Relaxed structures: amorphous C79H10N6Si5 at 2.751 g/cm³

A learned potential made each cell by melting and quenching, and DFT then relaxed it at 0 K.

A cell of the glass, at a fixed density (C86H11N7Si5), relaxed in r2SCAN+rVV10:
109
Lattice="9.182 0 0 0 9.182 0 0 0 9.182" pbc="T T T"
C 0.27 3.69 0.041
C 4.883 3.515 0.051
H 2.826 4.565 0.066
C 5.646 7.516 0.146
C 3.602 1.404 0.361
C 2.405 5.522 0.414
H 0.075 8.855 0.392
C 0.873 8.11 0.536
C 0.308 5.077 0.581
C 3.489 6.488 0.735
C 8.023 2.078 0.842
C 2.107 8.926 0.753
C 6.867 4.827 1.036
C 8.17 5.629 1.037
H 7.487 0.118 1.109
C 9.145 2.779 1.101
H 6.078 5.572 1.07
C 4.397 3.632 1.517
C 5.876 7.758 1.49
C 1.48 5.169 1.622
C 3.04 1.622 1.658
C 8.234 6.823 1.689
C 7.627 0.978 1.775
C 0.443 7.441 1.921
C 2.347 0.457 1.998
H 5.585 1.189 1.969
C 3.573 7.104 2.015
C 3.148 2.993 2.172
C 7.102 7.593 2.216
H 7.272 3.136 2.292
C 6.721 4.066 2.336
C 4.701 7.902 2.307
C 0.658 2.905 2.366
C 1.409 6.407 2.427
C 5.32 3.674 2.484
C 1.782 3.911 2.454
N 6.394 1.176 2.588
C 8.779 0.719 2.729
C 0.424 8.597 2.894
C 0.496 1.806 3.128
C 2.679 6.742 3.209
C 1.79 9.124 3.34
C 7.204 8.259 3.435
C 4.844 8.643 3.434
C 6.151 0.143 3.645
C 3.34 3.089 3.684
N 4.823 3.377 3.802
N 3.302 5.504 3.772
C 8.501 8.803 3.818
C 2.467 4.34 3.868
Si 7.378 4.647 3.955
N 9.026 5.067 4.005
C 1.441 1.218 4.119
C 2.55 8.057 4.242
C 2.596 2.097 4.617
N 6.225 5.718 4.591
C 4.022 8.465 4.602
Si 4.703 5.005 4.728
N 7.316 3.215 4.917
H 8.125 2.601 4.992
H 3.299 1.437 5.124
C 0.367 4.83 5.143
C 6.098 0.658 5.155
Si 5.787 2.603 5.216
C 1.767 4.321 5.251
C 8.716 9.12 5.252
C 0.596 1.067 5.381
C 1.785 2.891 5.635
C 4.813 7.707 5.663
C 1.84 7.816 5.735
C 4.843 0.024 5.769
Si 6.672 6.996 5.752
C 7.33 0.063 5.904
C 0.266 7.856 5.953
N 4.743 3.776 6.085
C 2.66 6.591 6.297
C 8.566 6.675 6.252
C 9.01 5.24 6.503
C 3.999 6.86 6.498
C 1.4 0.972 6.617
C 2.301 5.135 6.577
C 2.172 9.04 6.668
C 4.465 0.49 7.098
C 1.751 2.394 7.065
C 7.972 4.506 7.297
C 7.577 0.494 7.384
H 8.585 0.923 7.448
C 1.069 4.943 7.41
C 8.93 7.596 7.395
H 2.756 2.413 7.512
Si 4.015 4.451 7.479
C 6.213 6.207 7.459
C 3.279 0.022 7.616
C 4.689 6.162 7.649
C 0.838 3.396 7.845
C 6.799 4.887 7.788
C 5.296 1.393 7.879
C 6.667 1.518 7.935
H 1.799 7.554 7.949
C 7.686 8.252 7.945
C 8.522 3.376 8.024
C 6.648 7.419 8.324
C 0.871 7.254 8.43
C 7.36 2.6 8.739
C 1.13 5.796 8.69
C 4.572 2.128 8.893
C 2.981 0.259 8.976
C 6.426 3.947 8.99
C 4.462 6.806 8.982

A cell of the glass, at a fixed density (C84H10N6Si6), relaxed in r2SCAN+rVV10:
106
Lattice="9.1558 0 0 0 9.1558 0 0 0 9.1558" pbc="T T T"
C 2.416 0.864 0.142
N 2.954 6.107 0.092
C 4.532 3.56 0.252
N 4.779 1.113 0.716
H 7.537 2.185 0.818
C 0.879 2.476 0.752
C 1.463 3.712 0.943
Si 4.119 5.158 0.962
C 8.019 8.629 0.989
H 8.295 4.291 1.144
C 5.429 0.05 1.281
C 2.374 0.224 1.384
Si 2.377 6.745 1.631
C 6.87 0.296 1.75
Si 4.646 2.482 1.74
N 5.586 5.792 1.677
C 4.714 8.142 1.732
C 7.265 1.86 1.825
C 0.522 1.673 1.912
C 8.567 7.713 1.852
N 8.108 4.576 2.105
C 3.265 8.356 2.085
C 1.385 0.615 2.219
C 0.639 6.873 2.163
C 5.589 7.03 2.172
C 1.845 4.086 2.342
N 6.192 2.738 2.392
C 3.024 5.128 2.436
C 8.523 1.771 2.609
Si 6.524 4.435 2.631
N 3.432 2.247 2.929
Si 0.363 5.101 2.879
C 7.92 7.823 3.162
C 6.9 8.886 3.217
C 2.302 2.991 3.273
C 6.459 7.441 3.299
H 3.486 5.117 3.417
C 1.053 7.567 3.482
C 1.459 9.089 3.479
H 4.809 0.803 3.575
C 2.96 9.001 3.704
C 3.815 1.138 3.891
C 8.496 1.357 4.027
C 6.118 5.036 4.225
C 8.944 7.944 4.224
H 6.397 1.503 4.314
C 7.142 0.71 4.351
H 7.771 3.332 4.43
C 2.031 6.908 4.367
C 0.332 0.253 4.474
C 6.086 6.532 4.476
C 1.99 3.028 4.61
C 2.963 7.924 4.713
C 8.546 2.69 4.839
C 0.535 5 4.795
C 7.187 5.618 4.884
C 1.824 5.748 5.049
H 5.324 6.928 5.126
C 4.079 1.912 5.192
C 0.694 3.522 5.185
C 3.241 3.018 5.349
C 8.476 5.797 5.262
C 8.703 7.234 5.501
C 7.251 0.252 5.822
C 2.944 5.463 5.929
C 0.528 0.296 6.029
C 5.247 1.874 5.988
C 3.657 4.217 5.993
C 3.154 7.958 6.059
C 8.311 2.39 6.295
C 7.713 8.047 6.254
C 8.433 0.962 6.533
C 5.721 3.052 6.498
C 3.521 6.612 6.539
C 1.782 0.884 6.589
C 4.958 4.204 6.566
C 0.118 8.08 6.586
C 6.069 0.772 6.66
C 2.881 0.039 6.81
C 0.411 3.101 6.777
C 7.057 2.84 7.13
C 5.159 8.933 7.197
C 5.433 5.273 7.321
C 4.738 6.484 7.273
C 6.93 7.44 7.264
C 5.557 7.641 7.338
C 1.562 2.204 7.399
C 8.944 4.172 7.621
C 3.93 0.296 7.658
C 2.672 3.183 7.831
C 7.572 4.053 7.757
C 6.793 1.537 7.884
C 6.774 5.194 7.866
C 8.033 0.748 7.974
C 0.453 5.327 8.023
C 7.494 6.38 7.959
C 0.253 7.856 8.089
C 8.866 6.462 8.218
H 1.293 7.927 8.418
C 3.741 2.714 8.501
Si 2.024 4.764 8.638
H 6.138 1.621 8.728
C 3.791 1.211 8.787
C 1.377 1.678 8.808
C 8.465 8.891 8.781
H 5.603 3.583 9.153

A cell of the glass, at a fixed density (C86H11N7Si5), relaxed in r2SCAN+rVV10:
109
Lattice="9.182 0 0 0 9.182 0 0 0 9.182" pbc="T T T"
N 6.711 0.136 0.229
C 5.038 7.724 0.276
H 1.976 1.635 0.36
C 5.584 4.099 0.355
C 4.836 6.303 0.381
C 7.738 0.96 0.635
H 9.016 7.722 0.708
H 0.396 5.413 0.897
H 2.956 7.543 0.883
C 3.65 8.371 0.87
C 6.176 8.332 0.993
C 4.715 1.809 1.124
N 1.248 3.357 1.168
C 5.61 5.425 1.153
C 5.585 2.927 1.264
C 1.117 6.143 1.277
Si 2.738 4.175 1.45
C 0.554 7.467 1.479
N 2.3 5.822 1.623
H 1.302 8.233 1.621
C 8.261 0.623 1.902
H 1.176 0.958 1.974
C 3.822 8.968 2.189
C 4.453 0.986 2.294
C 6.466 2.937 2.292
C 7.679 3.747 2.306
C 6.327 5.777 2.277
C 6.556 8.153 2.302
H 9.176 7.401 2.409
C 0.265 1.204 2.53
Si 0.157 3.038 2.523
C 7.56 5.077 2.466
H 8.423 5.671 2.737
C 7.63 8.932 2.743
N 3.364 3.557 2.903
H 4.359 3.651 3.061
C 6.02 7.03 3.134
C 3.65 8.073 3.33
C 6.248 2.095 3.39
C 5.132 1.28 3.486
C 4.552 7.082 3.583
N 0.886 3.614 3.915
C 2.322 8.149 3.917
C 0.346 0.622 3.952
C 8.269 8.921 4.12
C 1.751 0.225 4.152
Si 2.448 3.004 4.244
C 7.196 2.099 4.429
C 1.716 6.982 4.432
N 2.544 1.271 4.536
C 4.117 6.069 4.478
C 8.325 7.435 4.539
H 0.208 1.451 4.647
C 6.822 6.944 4.594
C 0.289 6.636 4.673
C 4.858 0.724 4.805
C 2.713 6.035 4.814
C 6.53 5.501 4.942
C 7.386 0.748 5.004
C 5.089 5.158 4.985
C 7.509 4.578 5.122
Si 0.256 4.689 5.15
C 3.66 0.928 5.396
C 6.039 0.148 5.523
C 7.08 3.22 5.506
C 6.07 7.828 5.635
C 4.681 3.971 5.665
C 2.247 5.018 5.673
C 3.154 3.776 5.766
C 5.693 3.114 6.061
C 7.861 1.166 6.413
C 7.958 2.658 6.628
C 0.096 3.384 6.678
C 5.684 7.309 6.84
C 6.398 0.836 6.867
C 3.408 0.905 6.876
C 0.938 9.18 6.983
C 8.725 0.2 7.067
C 5.75 2.123 7.202
C 2.539 3.62 7.233
C 2.148 5.158 7.225
C 1.885 1.148 7.344
C 1.354 2.638 7.338
N 6.15 6.135 7.318
C 1.419 7.871 7.267
C 2.789 7.559 7.471
C 0.45 6.842 7.58
C 7.847 8.421 7.598
C 0.811 5.524 7.67
C 3.732 8.755 7.68
C 4.335 1.964 7.767
C 3.1 6.19 7.761
C 8.268 7.164 7.817
C 9.054 4.465 7.898
C 7.297 6.137 7.938
C 5.175 8.211 7.939
C 7.079 2.654 7.977
C 3.678 3.262 8.04
C 6.493 9.034 7.978
C 7.71 4.85 8.294
C 6.754 3.944 8.57
C 4.005 5.664 8.669
C 1.989 0.775 8.882
Si 0.432 3.023 8.905
C 3.354 0.184 9.017
C 8.063 2.012 8.986
C 4.14 4.219 8.981
C 4.23 1.368 9.12
H 1.177 0.116 9.171

A cell of the glass, at a fixed density (C86H12N6Si5), relaxed in r2SCAN+rVV10:
109
Lattice="9.1509 0 0 0 9.1509 0 0 0 9.1509" pbc="T T T"
C 8.317 5.034 0.138
C 2.056 4.601 0.202
C 5.122 7.927 0.159
C 0.215 2.83 0.324
C 5.863 0.988 0.519
H 2.829 2.247 0.541
H 2.869 8.658 0.511
C 5.695 3.943 0.58
C 5.16 6.595 0.602
C 0.959 4.019 0.725
C 2.15 6.006 0.812
C 6.912 3.167 0.886
C 5.835 8.809 0.947
C 6.832 1.749 1.139
C 0.333 7.623 1.163
C 9.141 5.009 1.388
N 3.196 2.2 1.482
C 0.837 6.256 1.621
H 8.494 7.749 1.578
C 2.68 8.817 1.564
C 5.894 6.107 1.67
C 1.131 8.877 1.739
Si 0.353 1.58 1.862
C 5.716 4.636 1.919
C 3.087 6.299 1.887
C 3.351 0.946 2.018
C 7.718 1.268 2.104
C 6.529 8.37 2.098
C 7.016 3.841 2.254
C 3.17 7.587 2.341
C 8.301 4.457 2.544
C 6.53 7.009 2.519
C 7.416 0.072 2.744
Si 2.677 3.325 2.749
H 1.05 6.301 2.685
C 3.323 5.153 2.805
H 1.036 8.702 2.81
H 6.78 3.109 3.019
C 4.15 0.907 3.123
N 1.204 2.486 3.06
C 4.736 4.56 3.099
C 3.777 7.722 3.603
C 7.224 6.602 3.729
C 4.819 1.961 3.776
C 8.811 4.445 3.771
H 0.586 4.971 3.814
C 8.214 8.803 3.844
C 4.405 8.878 3.848
C 4.201 3.289 3.92
C 2.779 5.629 4.114
Si 5.865 5.571 4.155
C 8.242 7.425 4.254
C 0.028 0.375 4.548
C 5.683 1.377 4.709
Si 0.65 2.148 4.662
C 3.516 6.749 4.712
H 6.462 3.894 4.753
N 1.923 5.011 4.784
C 5.338 9.135 4.847
C 8.635 3.763 5.108
N 0.173 7.235 5.074
C 0.781 8.49 5.177
C 3.905 3.552 5.426
C 4.693 6.027 5.393
N 2.149 1.868 5.475
C 6.675 1.933 5.471
C 7.135 3.361 5.475
C 2.059 8.554 5.641
H 3.716 0.626 5.723
C 5.841 8.295 5.81
C 2.837 7.384 5.937
C 2.671 0.653 6
C 2.95 2.842 6.088
Si 1.178 5.971 6.137
C 4.341 4.749 6.236
N 9.148 4.66 6.181
C 5.261 7.005 6.339
C 7.202 1.086 6.437
C 6.842 8.887 6.565
C 6.772 3.694 6.866
H 8.511 4.637 6.955
C 6.191 6.132 7.097
C 3.959 7.397 7.119
C 5.712 4.669 7.203
C 3.205 5.105 7.166
C 7.971 1.67 7.445
C 2.544 2.959 7.493
C 7.529 8.107 7.467
C 2.685 0.636 7.552
C 7.278 6.701 7.653
C 7.584 3.006 7.752
C 1.135 6.851 7.93
H 2.165 8.888 7.883
C 1.978 1.793 8.044
C 2.602 4.198 8.044
C 3.529 6.249 7.964
C 4.086 0.535 8.099
C 8.864 0.83 8.176
C 4.424 8.352 8.174
C 8.604 8.594 8.177
C 0.741 1.758 8.632
H 4.738 2.482 8.585
C 5.247 4.559 8.636
C 8.191 6.221 8.641
C 2.26 6.659 8.642
C 4.902 1.435 8.725
C 0.04 7.394 8.842
C 4.543 5.755 8.892
C 7.997 3.527 9.076

A cell of the glass, at a fixed density (C84H10N6Si6), relaxed in r2SCAN+rVV10:
106
Lattice="9.1558 0 0 0 9.1558 0 0 0 9.1558" pbc="T T T"
C 3.899 7.501 0.006
C 4.235 1.77 0.146
C 6.636 0.039 0.163
C 2.453 5.693 0.223
C 7.458 2.171 0.321
C 4.904 3.146 0.311
H 2.824 4.681 0.405
C 5.101 0.368 0.508
C 1.792 1.327 0.496
H 5.888 2.874 0.68
C 8.595 6.776 0.692
C 8.983 0.163 0.873
C 8.906 5.345 0.908
C 2.956 1.854 0.951
C 7.682 4.456 1.229
C 3.66 7.855 1.373
C 7.629 8.942 1.395
C 0.82 0.884 1.462
C 4.468 4.012 1.479
C 7.746 7.462 1.546
C 6.55 5.364 1.63
C 2.009 6.169 1.582
C 7.459 2.081 1.721
C 4.476 8.94 1.694
C 5.247 5.04 1.874
C 0.812 5.602 1.961
C 6.737 6.671 2.034
C 2.763 2.593 2.184
C 2.831 7.17 2.265
C 7.331 0.932 2.418
C 7.809 3.386 2.358
C 3.468 3.752 2.452
H 4.753 5.74 2.53
H 5.898 7.142 2.522
H 8.882 3.258 2.588
C 4.442 0.299 2.943
C 0.977 1.135 2.887
H 8.55 5.023 3.148
C 1.85 2.19 3.165
H 4.893 2.383 3.182
N 0.271 5.52 3.169
C 5.191 1.403 3.547
C 3.12 4.584 3.63
C 2.977 7.618 3.637
H 6.997 8.188 3.558
N 0.031 8.266 3.596
C 6.743 1.283 3.749
C 0.506 0.258 3.949
C 3.662 8.792 3.872
Si 7.062 3.12 4.103
C 3.721 5.699 4.244
Si 0.09 6.787 4.289
N 6.376 8.22 4.347
C 1.904 2.788 4.473
C 2.119 4.151 4.599
C 6.459 0.338 4.945
C 2.836 6.738 4.862
C 5.031 1.147 5.02
C 5.586 3.604 5.098
N 7.93 6.074 5.075
C 3.79 0.255 5.19
N 8.385 3.241 5.191
C 4.882 6.036 5.162
C 0.714 0.565 5.421
C 1.485 6.457 5.412
Si 6.499 6.923 5.441
Si 2.339 1.445 5.577
C 5.209 2.414 5.774
C 5.124 4.741 5.838
C 1.465 4.981 5.772
Si 8.592 4.759 5.967
C 3.831 6.919 6.054
Si 8.839 2.005 6.264
C 3.91 8.466 6.347
C 6.91 0.16 6.38
C 0.851 8.702 6.483
C 1.086 7.325 6.559
C 6.637 8.085 6.92
C 5.013 2.444 7.143
C 2.188 4.833 7.119
C 4.662 4.773 7.117
N 7.297 4.766 7.097
C 7.348 1.264 7.181
C 3.557 5.788 7.247
C 2.657 1.945 7.31
C 4.174 0 7.473
C 2.155 3.366 7.611
C 0.724 2.744 7.699
C 0.799 0.175 7.767
C 4.027 1.508 7.777
C 0.777 6.712 7.781
C 5.278 3.695 8.009
C 6.805 4.048 8.001
C 1.476 1.403 8.175
C 1.407 5.472 8.252
C 6.268 8.021 8.362
C 7.191 1.193 8.577
C 9.094 3.555 8.611
C 3.437 6.402 8.601
C 4.783 8.492 8.586
H 2.417 3.451 8.666
C 0.005 7.359 8.727
H 6.392 7.028 8.783
C 0.126 8.735 8.764
C 0.39 4.738 8.917
C 7.699 3.524 9.078

A cell of the glass, at a fixed density (C86H11N7Si5), relaxed in r2SCAN+rVV10:
109
Lattice="9.182 0 0 0 9.182 0 0 0 9.182" pbc="T T T"
C 8.802 0.165 0.041
C 8.691 2.671 0.117
C 1.139 4.786 0.085
C 3.908 4.531 0.221
C 4.291 1.437 0.488
C 5.928 6.112 0.505
H 3.566 0.623 0.555
C 5.512 4.716 0.597
C 1.612 3.586 0.708
C 1.673 8.17 0.745
H 3.471 7.45 0.835
C 6.075 8.831 0.887
C 0.573 2.697 1.038
C 0.743 9.127 0.964
C 3.057 3.688 1.134
C 5.58 0.949 1.178
C 6.866 6.587 1.425
N 2.865 8.01 1.43
C 3.882 2.476 1.581
C 6.825 7.956 1.736
C 5.972 4.144 1.907
C 7.804 5.681 2.099
C 6 1.709 2.188
C 0.673 0.541 2.258
C 0.333 1.858 2.262
C 5.188 2.91 2.342
C 7.449 4.347 2.318
H 2.365 1.259 2.629
H 6.92 1.548 2.711
Si 2.493 4.658 2.661
C 8.98 6.28 2.654
C 7.692 8.279 2.844
C 3.25 1.83 2.858
N 3.662 5.928 2.915
N 8.941 7.597 2.851
Si 3.353 7.617 3.033
C 0.946 5.567 3.236
Si 5.113 5.125 3.329
C 8.929 2.453 3.407
C 8.162 3.614 3.408
C 0.693 8.696 3.433
H 1.545 6.404 3.575
C 3.009 3.125 3.682
C 4.591 3.364 3.726
N 1.99 8.303 3.86
N 4.677 8.277 3.904
C 7.648 9.013 3.97
H 6.792 0.389 4.246
Si 4.281 0.741 4.222
C 8.989 0.072 4.588
C 0.542 4.966 4.634
C 0.031 1.613 4.722
H 1.124 4.071 4.737
C 8.311 4.453 4.705
C 5.182 2.87 4.949
C 5.888 5.637 4.856
C 7.37 5.591 4.895
H 2.025 8.184 4.864
N 5.826 1.715 4.98
C 2.463 2.722 4.989
C 1.479 1.803 5.282
C 7.916 6.698 5.449
Si 5.073 7.304 5.459
C 1.038 6.002 5.634
C 8.163 2.135 5.67
C 0.119 7.042 5.715
C 4.804 5.022 5.775
C 3.753 5.911 5.76
C 3.551 0.583 5.945
C 8.141 3.474 5.888
C 6.781 1.593 6.134
C 2.392 5.469 6.089
C 0.044 8.532 6.054
C 4.681 3.528 6.167
C 2.102 0.906 6.319
C 3.231 3.045 6.257
C 7.05 7.271 6.505
C 2.27 4.178 6.574
C 4.278 8.65 6.691
H 1.287 3.816 6.856
C 1.238 9.069 6.937
C 3.271 1.692 6.976
C 7.735 8.498 7.046
C 6.728 0.445 7.142
N 6.786 4.961 7.114
C 7.482 3.747 7.242
C 6.598 2.558 7.35
C 7.309 6.069 7.433
C 3.368 7.818 7.526
C 5.189 2.913 7.603
C 2.04 8.002 7.624
C 5.242 0.143 7.689
H 0.754 0.464 7.722
H 5.084 4.912 7.83
C 7.142 1.447 8.122
C 4.436 1.596 8.063
C 8.532 6.056 8.18
C 4.015 6.76 8.285
C 8.415 3.701 8.415
C 8.429 8.36 8.361
C 5.011 4.09 8.518
C 9.148 7.187 8.502
C 9.074 4.857 8.657
C 5.295 7.016 8.814
C 1.395 7.244 8.779
C 3.294 5.739 8.915
C 5.593 8.39 8.852
C 8.131 1.408 9.016
C 1.951 5.902 9.071
